Relaxed surfaces of FePt (P4/mmm)

Miller indices refer to the conventional cell with roughly a = 2.7 Å, c = 3.7 Å. A slab's termination, or an adsorbate's site, needn't be the most stable one. Unless it was free, the lattice is the bulk crystal's, which may come from another functional.

A (101) slab with S added as an adsorbate (8 Fe, 8 Pt and 1 S atoms, net moment 28 μB), relaxed in RPBE with the first 8 atoms held:
17
Lattice="2.7537 4.6867 0 -2.7537 4.6867 0 0 0 20.9048" pbc="T T F"
Fe 0 3.168 5.861
Pt -1.377 5.559 5.91
Pt 1.377 5.559 5.91
Fe 0 7.854 5.861
Fe 0 1.399 8.13
Pt -1.377 3.743 8.058
Pt 1.377 3.743 8.058
Fe 0 6.086 8.13
Fe -0.01 4.557 10.256
Fe 0.01 9.244 10.256
Pt -1.377 6.886 10.366
Pt 1.377 6.903 10.353
Pt 1.377 4.996 12.428
Pt -1.377 5.159 12.52
Fe -0.002 2.71 12.611
Fe 0.002 7.397 12.611
S -1.377 3.534 14.228

A (101) slab (8 Fe and 8 Pt atoms, net moment 28.7 μB), relaxed in RPBE with the first 8 atoms held:
16
Lattice="2.7537 4.6867 0 -2.7537 4.6867 0 0 0 20.9048" pbc="T T F"
Fe 0 3.168 5.861
Pt -1.377 5.559 5.91
Pt 1.377 5.559 5.91
Fe 0 7.854 5.861
Fe 0 1.399 8.13
Pt -1.377 3.743 8.058
Pt 1.377 3.743 8.058
Fe 0 6.086 8.13
Fe 0.001 4.573 10.27
Fe -0.001 9.26 10.27
Pt -1.377 6.918 10.368
Pt 1.377 6.92 10.368
Pt -1.377 5.041 12.487
Pt 1.377 5.042 12.486
Fe 0 2.74 12.579
Fe 0 7.427 12.579
